Relaxed structures from a DFT study of SiI3 adsorbed on Si-terminated C54-TiSi2(111)

They can include metastable forms and reference structures, such as a clean host or a free molecule. Learned potentials proposed many of the starting structures, and made any amorphous part.

A slab (I3Si49Ti24), relaxed in rev-vdW-DF2 with the first 30 atoms held:
76
Lattice="11.8869 0 0 -3.2621 11.4608 0 0 0 22.5" pbc="T T F"
Si 0.07 2.651 6
Si 6.014 2.651 6
Si 2.945 6.471 6
Si 8.889 6.471 6
Si -0.123 10.292 6
Si 5.82 10.292 6
Si 3.042 1.896 6.934
Si 8.986 1.896 6.934
Si -0.026 5.716 6.934
Si 5.917 5.716 6.934
Si 2.849 9.536 6.934
Si 8.792 9.536 6.934
Ti 5.072 0.384 7.256
Ti 11.016 0.384 7.256
Ti 2.004 4.204 7.256
Ti 7.947 4.204 7.256
Ti -1.065 8.024 7.256
Ti 4.879 8.024 7.256
Ti -0.968 3.448 8.19
Ti 4.975 3.448 8.19
Ti 1.907 7.269 8.19
Ti 7.85 7.269 8.19
Ti -1.162 11.089 8.19
Ti 4.782 11.089 8.19
Si 1.062 1.936 8.512
Si 7.005 1.936 8.512
Si 3.937 5.757 8.512
Si 9.88 5.757 8.512
Si 0.868 9.577 8.512
Si 6.812 9.577 8.512
Si -2.153 8.864 9.438
Si 3.994 1.21 9.458
Si 9.937 1.212 9.458
Si 0.931 5.03 9.458
Si 6.865 5.024 9.456
Si 3.807 8.851 9.457
Si 2.926 3.456 9.739
Si 8.859 3.451 9.729
Si -0.149 7.271 9.736
Si 5.801 7.274 9.733
Si 2.726 11.09 9.732
Si 8.672 11.104 9.732
Si -0.045 2.691 10.541
Si 5.884 2.696 10.543
Si 2.837 6.522 10.532
Si 8.771 6.541 10.539
Si -0.258 10.341 10.546
Si 5.696 10.347 10.541
Ti 1.991 1.184 11.127
Ti 7.934 1.186 11.126
Ti -1.081 4.99 11.103
Ti 4.872 5.009 11.146
Ti 1.802 8.823 11.126
Ti 7.737 8.836 11.123
Ti 4.923 0.439 11.896
Ti 10.877 0.444 11.901
Ti 1.866 4.269 11.903
Ti 7.8 4.256 11.902
Ti -1.208 8.076 11.933
Ti 4.746 8.088 11.894
Si 9.759 2.744 12.247
Si -2.289 10.4 12.247
Si 3.813 2.744 12.267
Si 0.714 6.55 12.27
Si 6.721 6.582 12.255
Si 3.622 10.388 12.265
Si 0.195 2.635 12.906
Si 6.146 2.598 12.906
Si 9.054 6.349 12.893
Si 3.041 6.465 12.895
Si 0.079 10.173 12.94
Si 5.966 10.233 12.902
Si -1.047 7.809 14.48
I 0.96 9.05 15.644
I -0.917 5.55 15.651
I 8.925 8.951 15.727

A slab (I3Si49Ti24), relaxed in rev-vdW-DF2 with the first 30 atoms held:
76
Lattice="11.8869 0 0 -3.2621 11.4608 0 0 0 22.5" pbc="T T F"
Si 0.07 2.651 6
Si 6.014 2.651 6
Si 2.945 6.471 6
Si 8.889 6.471 6
Si -0.123 10.292 6
Si 5.82 10.292 6
Si 3.042 1.896 6.934
Si 8.986 1.896 6.934
Si -0.026 5.716 6.934
Si 5.917 5.716 6.934
Si 2.849 9.536 6.934
Si 8.792 9.536 6.934
Ti 5.072 0.384 7.256
Ti 11.016 0.384 7.256
Ti 2.004 4.204 7.256
Ti 7.947 4.204 7.256
Ti -1.065 8.024 7.256
Ti 4.879 8.024 7.256
Ti -0.968 3.448 8.19
Ti 4.975 3.448 8.19
Ti 1.907 7.269 8.19
Ti 7.85 7.269 8.19
Ti -1.162 11.089 8.19
Ti 4.782 11.089 8.19
Si 1.062 1.936 8.512
Si 7.005 1.936 8.512
Si 3.937 5.757 8.512
Si 9.88 5.757 8.512
Si 0.868 9.577 8.512
Si 6.812 9.577 8.512
Si -2.153 8.864 9.438
Si 3.994 1.21 9.458
Si 9.937 1.212 9.458
Si 0.931 5.03 9.458
Si 6.865 5.024 9.456
Si 3.807 8.851 9.457
Si 2.926 3.455 9.739
Si 8.859 3.451 9.729
Si -0.149 7.27 9.735
Si 5.801 7.274 9.733
Si 2.726 11.09 9.733
Si 8.672 11.104 9.732
Si -0.045 2.691 10.541
Si 5.884 2.696 10.543
Si 2.837 6.522 10.532
Si 8.772 6.54 10.539
Si -0.258 10.34 10.547
Si 5.697 10.347 10.541
Ti 1.991 1.184 11.127
Ti 7.934 1.185 11.125
Ti -1.081 4.99 11.102
Ti 4.873 5.008 11.146
Ti 1.802 8.822 11.125
Ti 7.737 8.835 11.122
Ti 4.923 0.438 11.896
Ti 10.877 0.444 11.901
Ti 1.866 4.268 11.903
Ti 7.8 4.256 11.902
Ti -1.207 8.075 11.932
Ti 4.746 8.088 11.893
Si 9.759 2.743 12.247
Si -2.289 10.399 12.247
Si 3.813 2.744 12.267
Si 0.714 6.549 12.269
Si 6.721 6.581 12.256
Si 3.622 10.387 12.265
Si 0.195 2.635 12.906
Si 6.146 2.596 12.906
Si 9.054 6.348 12.893
Si 3.041 6.464 12.895
Si 0.079 10.171 12.941
Si 5.966 10.233 12.902
Si -1.043 7.804 14.479
I -0.919 5.543 15.648
I 0.969 9.037 15.641
I 8.933 8.949 15.729

A slab (I3Si49Ti24), relaxed in rev-vdW-DF2 with the first 30 atoms held:
76
Lattice="11.8869 0 0 -3.2621 11.4608 0 0 0 22.5" pbc="T T F"
Si 0.07 2.651 6
Si 6.014 2.651 6
Si 2.945 6.471 6
Si 8.889 6.471 6
Si -0.123 10.292 6
Si 5.82 10.292 6
Si 3.042 1.896 6.934
Si 8.986 1.896 6.934
Si -0.026 5.716 6.934
Si 5.917 5.716 6.934
Si 2.849 9.536 6.934
Si 8.792 9.536 6.934
Ti 5.072 0.384 7.256
Ti 11.016 0.384 7.256
Ti 2.004 4.204 7.256
Ti 7.947 4.204 7.256
Ti -1.065 8.024 7.256
Ti 4.879 8.024 7.256
Ti -0.968 3.448 8.19
Ti 4.975 3.448 8.19
Ti 1.907 7.269 8.19
Ti 7.85 7.269 8.19
Ti -1.162 11.089 8.19
Ti 4.782 11.089 8.19
Si 1.062 1.936 8.512
Si 7.005 1.936 8.512
Si 3.937 5.757 8.512
Si 9.88 5.757 8.512
Si 0.868 9.577 8.512
Si 6.812 9.577 8.512
Si 6.864 5.04 9.447
Si 3.991 1.21 9.455
Si 9.932 1.219 9.47
Si 0.925 5.03 9.465
Si -2.145 8.855 9.465
Si 3.797 8.852 9.455
Si 2.927 3.457 9.727
Si 8.85 3.462 9.742
Si -0.148 7.277 9.743
Si 5.792 7.276 9.729
Si 2.726 11.1 9.735
Si 8.659 11.107 9.74
Si -0.042 2.695 10.471
Si 5.89 2.708 10.543
Si 2.826 6.524 10.543
Si 8.761 6.521 10.545
Si 5.695 10.348 10.505
Si -0.226 10.354 10.543
Ti 1.994 1.196 11.14
Ti 7.937 1.179 11.136
Ti 4.866 5.01 11.109
Ti 1.797 8.822 11.133
Ti 7.729 8.83 11.136
Ti -1.092 4.98 11.173
Ti 4.918 0.456 11.892
Ti 1.908 4.298 11.878
Ti 7.766 4.285 11.875
Ti -1.2 8.075 11.907
Ti 4.718 8.087 11.891
Ti 10.896 0.445 11.992
Si -2.296 10.37 12.193
Si 3.832 2.759 12.272
Si 0.741 6.557 12.265
Si 6.679 6.579 12.26
Si 3.587 10.394 12.266
Si 9.628 2.712 12.542
Si 0.159 2.735 12.778
Si 5.903 10.234 12.841
Si 6.175 2.581 12.915
Si 3.084 6.439 12.909
Si 9.021 6.419 12.908
Si 0.02 10.231 12.911
Si 9.597 2.402 14.9
I 11.278 0.386 15.089
I 7.499 1.507 15.954
I 10.478 4.251 16.319

A slab (I3Si49Ti24), relaxed in rev-vdW-DF2 with the first 30 atoms held:
76
Lattice="11.8869 0 0 -3.2621 11.4608 0 0 0 22.5" pbc="T T F"
Si 0.07 2.651 6
Si 6.014 2.651 6
Si 2.945 6.471 6
Si 8.889 6.471 6
Si -0.123 10.292 6
Si 5.82 10.292 6
Si 3.042 1.896 6.934
Si 8.986 1.896 6.934
Si -0.026 5.716 6.934
Si 5.917 5.716 6.934
Si 2.849 9.536 6.934
Si 8.792 9.536 6.934
Ti 5.072 0.384 7.256
Ti 11.016 0.384 7.256
Ti 2.004 4.204 7.256
Ti 7.947 4.204 7.256
Ti -1.065 8.024 7.256
Ti 4.879 8.024 7.256
Ti -0.968 3.448 8.19
Ti 4.975 3.448 8.19
Ti 1.907 7.269 8.19
Ti 7.85 7.269 8.19
Ti -1.162 11.089 8.19
Ti 4.782 11.089 8.19
Si 1.062 1.936 8.512
Si 7.005 1.936 8.512
Si 3.937 5.757 8.512
Si 9.88 5.757 8.512
Si 0.868 9.577 8.512
Si 6.812 9.577 8.512
Si 3.795 8.86 9.447
Si 3.991 1.212 9.455
Si 9.936 1.214 9.465
Si 0.922 5.03 9.455
Si 6.864 5.039 9.47
Si -2.143 8.85 9.465
Si 2.92 3.459 9.735
Si 8.853 3.466 9.74
Si -0.141 7.277 9.727
Si 5.78 7.283 9.741
Si 2.723 11.096 9.729
Si 8.67 11.097 9.743
Si -0.033 2.714 10.544
Si 5.889 2.707 10.505
Si 2.821 6.528 10.543
Si 8.776 6.514 10.471
Si -0.243 10.344 10.542
Si 5.692 10.341 10.545
Ti 1.99 1.182 11.133
Ti 7.923 1.19 11.136
Ti -1.075 5.016 11.14
Ti 4.868 5 11.134
Ti 1.797 8.83 11.109
Ti 7.726 8.8 11.173
Ti 4.912 0.447 11.891
Ti 10.88 0.435 11.907
Ti 1.849 4.276 11.892
Ti -1.162 8.118 11.878
Ti 4.697 8.105 11.875
Ti 7.827 4.266 11.991
Si 9.784 2.73 12.194
Si 3.78 2.753 12.266
Si 0.763 6.58 12.271
Si -2.329 10.378 12.266
Si 3.611 10.4 12.26
Si 6.558 6.531 12.541
Si 6.097 2.593 12.841
Si 8.975 6.557 12.778
Si 0.214 2.59 12.911
Si 3.106 6.402 12.915
Si 5.954 10.239 12.909
Si 0.014 10.26 12.909
Si 6.53 6.225 14.898
I 8.213 4.215 15.095
I 4.438 5.341 15.97
I 7.425 8.083 16.297
